Relaxed structures from a DFT study of these cases:
- (cyclopentadienyl)tris(dimethylamido)hafnium adsorbed on a full inhibitor layer of trimethoxy(propyl)silane (bound by Si(nPr)(OMe)3 + H* → SiC5H13O2* + CH4O; 2.5 per nm²) on amorphous HfO2 with 6.7 OH per nm²
- the reaction [C5H13O2Si]* + HfCp(NMe2)3 → NMe2* + [C5H13O2Si]Hf(C5H5)(NMe2)2* (HfCp(NMe2)3 = (cyclopentadienyl)tris(dimethylamido)hafnium) at a full inhibitor layer of trimethoxy(propyl)silane (bound by Si(nPr)(OMe)3 + H* → SiC5H13O2* + CH4O; 2.5 per nm²) on amorphous HfO2 with 6.7 OH per nm²
- the reaction O-H* + HfCp(NMe2)3 → O-Hf(C5H5)(NMe2)2* + HNMe2 (HfCp(NMe2)3 = (cyclopentadienyl)tris(dimethylamido)hafnium) at a full inhibitor layer of trimethoxy(propyl)silane (bound by Si(nPr)(OMe)3 + H* → SiC5H13O2* + CH4O; 2.5 per nm²) on amorphous HfO2 with 6.7 OH per nm²
- (cyclopentadienyl)tris(dimethylamido)hafnium adsorbed on a full inhibitor layer of trimethoxy(propyl)silane (bound by Si(nPr)(OMe)3 + H* → SiC5H13O2* + CH4O; 2.5 per nm²), less one molecule per cell, on amorphous HfO2 with 6.7 OH per nm²
- the reaction O-H* + HfCp(NMe2)3 → O-Hf(C5H5)(NMe2)2* + HNMe2 (HfCp(NMe2)3 = (cyclopentadienyl)tris(dimethylamido)hafnium) at a full inhibitor layer of trimethoxy(propyl)silane (bound by Si(nPr)(OMe)3 + H* → SiC5H13O2* + CH4O; 2.5 per nm²), less one molecule per cell, on amorphous HfO2 with 6.7 OH per nm²
- the reaction O-[C5H13O2Si]* + HfCp(NMe2)3 → O-Hf(C5H5)(NMe2)2* + [C5H13O2Si]NMe2* (HfCp(NMe2)3 = (cyclopentadienyl)tris(dimethylamido)hafnium) at a full inhibitor layer of trimethoxy(propyl)silane (bound by Si(nPr)(OMe)3 + H* → SiC5H13O2* + CH4O; 2.5 per nm²), less one molecule per cell, on amorphous HfO2 with 6.7 OH per nm²

They can include metastable forms and reference structures, such as a clean host or a free molecule. Learned potentials proposed many of the starting structures, and made any amorphous part.

A slab (C10H38Hf28O67Si2), relaxed in r2SCAN+rVV10 with the first 49 atoms held:
145
Lattice="11.0452 0 0 -0.3012 10.8186 0 0 0 30" pbc="T T F"
H 3.936 6.808 6
O 4.147 7.473 6.655
H 0.503 1.544 7.021
H 2.618 3.776 7.005
O 1.034 0.885 7.479
O 1.971 3.436 7.627
H 6.892 8.544 7.691
O 1.544 9.102 7.87
O 9.528 8.735 8.066
Hf 3.057 7.979 8.209
H 4.377 10.627 8.22
O 2.018 6.307 8.3
O 4.565 9.685 8.312
O 6.901 8.257 8.61
Hf -0.088 9.996 8.559
O 10.165 4.413 8.75
Hf 2.333 1.742 8.914
O 4.261 1.958 8.916
Hf 1.026 4.792 8.981
H 6.879 6.044 8.958
O 9.872 0.572 9.287
O 6.962 5.309 9.578
O 7.571 2.533 9.751
Hf 8.725 8.243 9.782
O 1.72 0.124 9.932
Hf 5.617 9.168 10.042
O 1.548 3.061 10.13
Hf 8.717 4.309 10.109
O 3.958 7.954 10.117
Hf 5.618 2.347 10.356
O 9.403 6.454 10.389
O 10.53 9.066 10.431
O 5.564 0.263 10.567
Hf 8.797 1.012 10.78
O 7.66 9.826 10.836
O 0.983 5.385 10.872
O 5.046 4.194 10.951
O 6.887 7.56 10.973
O 9.74 2.813 11.216
Hf 6.206 5.764 11.69
O 1.466 8.172 11.661
Hf 0.733 10.249 11.7
Hf -0.152 6.857 11.828
Hf 0.517 3.438 11.92
O 7.726 4.499 11.956
O 4.279 2.079 12.061
O 6.846 1.814 12.203
Hf 3.387 7.977 12.179
O 5.192 9.052 12.168
O 9.965 0.164 12.26
O 0.982 1.48 12.336
O 4.173 6.117 12.33
Hf 5.161 0.304 12.646
O 10.297 5.032 12.594
O 2.808 10.179 12.556
Hf 4.003 4.006 12.727
O 9.412 8.099 12.773
Hf 7.389 8.682 12.752
O 2.084 3.84 13.176
O 6.784 6.853 13.477
O 6.688 10.449 13.488
Hf 7.463 3.129 13.63
O 5.733 4.212 13.598
O 0.46 9.909 13.726
O 0.392 6.867 13.902
Hf 10.795 1.077 13.989
O 8.86 1.738 14.24
O 3.024 8.113 14.239
O -0.069 3.162 14.264
O 4.419 0.246 14.543
Hf 10.206 5.152 14.577
Hf 10.161 8.596 14.737
Hf 2.263 10.104 14.727
O 8.267 4.691 14.801
H 5.721 4.921 14.835
O 7.981 8.776 14.837
O 3.18 5.15 15.018
Hf 7.927 0.134 15.125
O 1.578 1.231 15.069
O 6.574 1.868 15.155
Hf 1.876 3.341 15.202
Hf 7.379 6.725 15.441
Hf 1.929 6.802 15.356
O 9.647 10.535 15.391
O 3.879 2.817 15.482
O 9.45 6.854 15.594
O 0.729 5.076 15.842
O 5.807 5.359 15.757
O 0.977 8.59 15.866
Hf 4.984 1.272 16.209
O 6.088 7.942 16.47
H 5.2 7.592 16.602
H 6.118 9.626 16.742
O 3.032 10.551 16.674
O 6.273 10.611 16.651
Hf 4.216 4.669 16.803
H 0.518 0.476 17.15
O 3.068 6.546 17.107
O 2.331 3.688 17.322
H 8.46 4.064 17.39
H 9.672 5.377 17.435
O 5.183 2.903 17.595
H 1.661 4.306 17.635
O 7.724 5.986 17.7
H 3.232 7.167 17.829
C 8.755 4.995 17.883
H 9.381 1.112 18.149
C 0.372 0.356 18.224
H 8.023 8.761 18.19
Si 2.823 10.432 18.268
H 5.679 3.002 18.409
O 5.149 5.52 18.42
H -0.256 10.139 18.356
H 10.602 2.344 18.513
O 4.587 0.313 18.632
H 0.951 8.016 18.602
C 10.316 1.301 18.688
H 1.996 1.652 18.799
O 2.828 8.887 18.832
C 1.708 0.601 18.939
H 8.923 4.824 18.945
Si 6.525 6.173 18.903
H 5.631 8.436 18.933
C 7.749 8.765 19.25
C 6.464 7.951 19.448
C 1.673 8.253 19.388
H 7.556 9.813 19.504
H 6.152 0.895 19.802
H 10.112 1.188 19.757
H 7.343 3.321 19.76
H 9.212 7.244 19.779
C 5.101 0.622 19.914
H 2 7.332 19.871
H 1.605 0.452 20.022
H 9.788 8.902 19.979
C 8.916 8.252 20.083
H 1.195 8.891 20.135
O 7.09 5.34 20.215
H 4.556 1.459 20.362
H 5.735 3.78 20.397
C 6.81 3.981 20.462
H 6.204 7.937 20.514
H 4.739 10.571 20.573
H 8.653 8.206 21.143
H 7.148 3.732 21.47

A slab (C10H38Hf28O67Si2), relaxed in r2SCAN+rVV10 with the first 49 atoms held:
145
Lattice="11.0452 0 0 -0.3012 10.8186 0 0 0 30" pbc="T T F"
H 3.936 6.808 6
O 4.147 7.473 6.655
H 0.503 1.544 7.021
H 2.618 3.776 7.005
O 1.034 0.885 7.479
O 1.971 3.436 7.627
H 6.892 8.544 7.691
O 1.544 9.102 7.87
O 9.528 8.735 8.066
Hf 3.057 7.979 8.209
H 4.377 10.627 8.22
O 2.018 6.307 8.3
O 4.565 9.685 8.312
O 6.901 8.257 8.61
Hf -0.088 9.996 8.559
O 10.165 4.413 8.75
Hf 2.333 1.742 8.914
O 4.261 1.958 8.916
Hf 1.026 4.792 8.981
H 6.879 6.044 8.958
O 9.872 0.572 9.287
O 6.962 5.309 9.578
O 7.571 2.533 9.751
Hf 8.725 8.243 9.782
O 1.72 0.124 9.932
Hf 5.617 9.168 10.042
O 1.548 3.061 10.13
Hf 8.717 4.309 10.109
O 3.958 7.954 10.117
Hf 5.618 2.347 10.356
O 9.403 6.454 10.389
O 10.53 9.066 10.431
O 5.564 0.263 10.567
Hf 8.797 1.012 10.78
O 7.66 9.826 10.836
O 0.983 5.385 10.872
O 5.046 4.194 10.951
O 6.887 7.56 10.973
O 9.74 2.813 11.216
Hf 6.206 5.764 11.69
O 1.466 8.172 11.661
Hf 0.733 10.249 11.7
Hf -0.152 6.857 11.828
Hf 0.517 3.438 11.92
O 7.726 4.499 11.956
O 4.279 2.079 12.061
O 6.846 1.814 12.203
Hf 3.387 7.977 12.179
O 5.192 9.052 12.168
O 9.964 0.164 12.261
O 0.981 1.479 12.337
O 4.171 6.116 12.329
Hf 5.162 0.306 12.648
O 10.298 5.031 12.594
O 2.81 10.18 12.557
Hf 4.001 4.008 12.724
O 9.412 8.098 12.772
Hf 7.389 8.682 12.751
O 2.084 3.834 13.18
O 6.783 6.854 13.476
O 6.689 10.449 13.488
Hf 7.459 3.127 13.633
O 5.728 4.208 13.601
O 0.459 9.908 13.724
O 0.393 6.864 13.9
Hf 10.795 1.077 13.989
O 8.859 1.739 14.239
O 3.023 8.112 14.238
O -0.069 3.162 14.267
O 4.422 0.251 14.544
Hf 10.205 5.15 14.577
Hf 10.161 8.595 14.736
Hf 2.265 10.105 14.722
O 8.265 4.692 14.798
H 5.717 4.929 14.831
O 7.981 8.774 14.836
O 3.18 5.146 15.019
Hf 7.927 0.134 15.125
O 1.575 1.229 15.072
O 6.574 1.864 15.158
Hf 1.875 3.341 15.206
Hf 7.38 6.727 15.438
Hf 1.926 6.802 15.356
O 9.646 10.534 15.388
O 3.873 2.811 15.502
O 9.45 6.852 15.592
O 0.729 5.076 15.844
O 5.803 5.372 15.751
O 0.972 8.586 15.864
Hf 4.986 1.269 16.22
O 6.092 7.946 16.474
H 5.202 7.598 16.597
H 6.126 9.618 16.739
O 3.025 10.534 16.663
O 6.278 10.606 16.655
Hf 4.218 4.673 16.802
H 0.491 0.304 17.141
O 3.064 6.551 17.107
O 2.336 3.697 17.331
H 8.381 4.029 17.381
H 9.641 5.296 17.416
O 5.226 2.928 17.578
H 1.668 4.316 17.648
O 7.719 5.978 17.695
H 3.245 7.163 17.831
C 8.713 4.949 17.87
H 9.364 1.057 18.085
C 0.352 0.305 18.222
H 8.064 8.78 18.205
H 10.596 2.318 18.26
Si 2.822 10.45 18.258
H 5.732 3.035 18.384
O 5.142 5.541 18.42
H 10.759 10.114 18.474
O 4.577 0.379 18.578
C 10.309 1.31 18.578
H 1.959 1.661 18.702
H 1.018 8.006 18.672
C 1.694 0.614 18.904
H 8.885 4.774 18.932
Si 6.523 6.187 18.896
H 5.671 8.473 18.916
O 2.876 8.925 18.866
C 7.792 8.752 19.266
C 6.486 7.968 19.439
C 1.742 8.274 19.446
H 7.63 9.795 19.56
H 6.219 0.89 19.673
H 10.124 1.342 19.656
H 9.235 7.187 19.709
C 5.166 0.652 19.836
H 7.329 3.322 19.877
H 2.096 7.369 19.941
H 1.609 0.524 19.995
H 9.827 8.82 20.023
C 8.947 8.176 20.076
O 7.08 5.361 20.217
H 1.256 8.914 20.187
H 4.672 1.499 20.321
H 5.687 3.834 20.371
C 6.758 4.022 20.506
H 6.212 7.952 20.502
H 4.806 10.592 20.483
H 8.672 8.064 21.128
H 7.017 3.817 21.547

A slab (C21H61Hf29N3O67Si2), relaxed in r2SCAN+rVV10 with the first 49 atoms held:
183
Lattice="11.0452 0 0 -0.3012 10.8186 0 0 0 32.5" pbc="T T F"
H 3.936 6.808 6
O 4.147 7.473 6.655
H 0.503 1.544 7.021
H 2.618 3.776 7.005
O 1.034 0.885 7.479
O 1.971 3.436 7.627
H 6.892 8.544 7.691
O 1.544 9.102 7.869
O 9.528 8.735 8.066
Hf 3.057 7.979 8.209
H 4.377 10.627 8.22
O 2.018 6.307 8.3
O 4.565 9.685 8.312
O 6.901 8.257 8.61
Hf -0.088 9.996 8.559
O 10.165 4.413 8.75
Hf 2.333 1.742 8.914
O 4.261 1.958 8.916
Hf 1.026 4.792 8.981
H 6.879 6.044 8.958
O 9.872 0.572 9.287
O 6.962 5.309 9.578
O 7.571 2.533 9.751
Hf 8.725 8.243 9.782
O 1.72 0.124 9.932
Hf 5.617 9.168 10.042
O 1.548 3.061 10.13
Hf 8.717 4.309 10.109
O 3.958 7.954 10.117
Hf 5.618 2.347 10.356
O 9.403 6.454 10.389
O 10.53 9.066 10.431
O 5.564 0.263 10.567
Hf 8.797 1.012 10.78
O 7.66 9.826 10.836
O 0.983 5.385 10.872
O 5.046 4.194 10.951
O 6.887 7.56 10.973
O 9.74 2.813 11.216
Hf 6.206 5.764 11.69
O 1.466 8.172 11.661
Hf 0.733 10.249 11.7
Hf -0.152 6.857 11.828
Hf 0.517 3.438 11.92
O 7.726 4.499 11.956
O 4.279 2.079 12.061
O 6.846 1.814 12.203
Hf 3.387 7.977 12.179
O 5.192 9.052 12.168
O 9.957 0.158 12.265
O 0.976 1.474 12.341
O 4.178 6.11 12.342
O 10.302 5.025 12.602
O 2.816 10.176 12.556
Hf 5.155 0.309 12.654
Hf 4.018 4.014 12.744
Hf 7.391 8.706 12.733
O 9.407 8.083 12.758
O 2.098 3.821 13.178
O 6.736 6.867 13.457
O 6.691 10.459 13.476
Hf 7.44 3.11 13.645
O 5.706 4.173 13.707
O 0.463 9.889 13.719
O 0.394 6.855 13.903
Hf 10.8 1.064 14
O 3.029 8.094 14.224
O 8.868 1.738 14.253
O -0.066 3.155 14.282
O 4.419 0.283 14.546
Hf 10.206 5.15 14.59
Hf 10.174 8.571 14.727
Hf 2.277 10.105 14.716
O 8.243 4.701 14.784
O 7.973 8.765 14.796
Hf 7.941 0.116 15.121
O 1.576 1.195 15.078
O 3.19 5.062 15.092
O 6.588 1.834 15.167
Hf 1.863 3.332 15.22
H 5.748 4.828 15.159
Hf 7.359 6.696 15.341
Hf 1.977 6.774 15.364
O 9.657 10.506 15.388
O 9.402 6.84 15.574
O 3.81 2.734 15.693
O 0.728 5.097 15.844
O 0.967 8.535 15.862
O 5.843 5.334 16.026
Hf 5.027 1.24 16.27
O 6.235 7.889 16.553
O 3.081 10.393 16.636
O 6.331 10.554 16.663
H 5.399 7.5 16.832
H 6.212 9.563 16.764
H 8.011 3.51 16.876
Hf 4.138 4.526 16.996
O 3.191 6.585 17.076
O 2.185 3.624 17.338
O 5.385 2.918 17.577
H 0.161 9.998 17.583
H 10.48 1.43 17.675
H 1.53 4.245 17.677
H 3.297 7.186 17.823
C 8.336 3.317 17.9
H 0.053 6.727 17.863
H 9.407 3.515 17.98
H 8.151 2.269 18.146
H 9.813 7.913 18.081
Si 2.961 10.362 18.233
H 9.352 0.207 18.27
H 1.793 1.343 18.307
H 6.017 3.189 18.261
O 9.288 5.92 18.329
O 4.632 0.459 18.452
C 10.304 0.707 18.476
C 10.216 6.969 18.46
H 7.789 8.439 18.475
C 0.1 10.528 18.539
O 7.584 4.124 18.811
H 6.131 6.568 18.839
C 1.746 0.389 18.85
H 1.317 8.078 18.945
O 3.222 8.897 18.924
O 4.21 4.928 18.998
H 6.507 0.549 19.265
H 6.319 8.883 19.274
H -0.121 9.776 19.301
H 10.2 1.261 19.414
H 1.127 5.571 19.426
C 7.245 8.315 19.414
H 1.383 2.912 19.502
Si 8.168 5.524 19.473
H 10.51 7.107 19.508
C 5.469 0.607 19.598
C 6.869 6.837 19.602
C 2.153 8.251 19.619
H 1.824 0.642 19.914
H 2.526 7.295 19.977
H 5.259 1.568 20.066
C 1.446 3.573 20.348
C 1.315 4.98 20.308
H 8.257 9.993 20.341
H 4.979 10.611 20.3
H 9.638 3.344 20.359
H 6.342 6.692 20.549
H 1.819 8.842 20.475
C 8.037 8.944 20.553
H 4.497 7.828 20.703
H 8.991 8.435 20.718
Hf 3.696 4.607 20.842
N 8.799 5.158 21.017
H 6.76 2.572 21.234
H 6.361 4.287 21.17
C 9.412 3.871 21.285
H 7.481 8.908 21.494
C 1.471 5.473 21.629
N 4.737 3.037 21.686
C 1.688 3.202 21.686
C 6.15 3.359 21.705
H 10.344 3.994 21.838
C 4.477 7.582 21.764
H 8.749 3.235 21.887
H 1.437 6.508 21.937
H 1.811 2.196 22.048
N 4.473 6.155 21.983
H 7.982 6.797 22.047
C 8.585 5.912 22.233
H 5.365 8.046 22.225
H 3.599 8.078 22.217
H 3.575 1.37 22.259
H 5.312 1.147 22.41
C 4.501 1.88 22.521
C 1.705 4.369 22.478
H 6.521 3.492 22.734
H 9.536 6.23 22.68
H 8.059 5.301 22.98
C 4.59 5.888 23.405
H 1.894 4.416 23.54
H 4.458 2.139 23.591
H 4.594 4.814 23.608
H 5.526 6.307 23.807
H 3.763 6.337 23.983
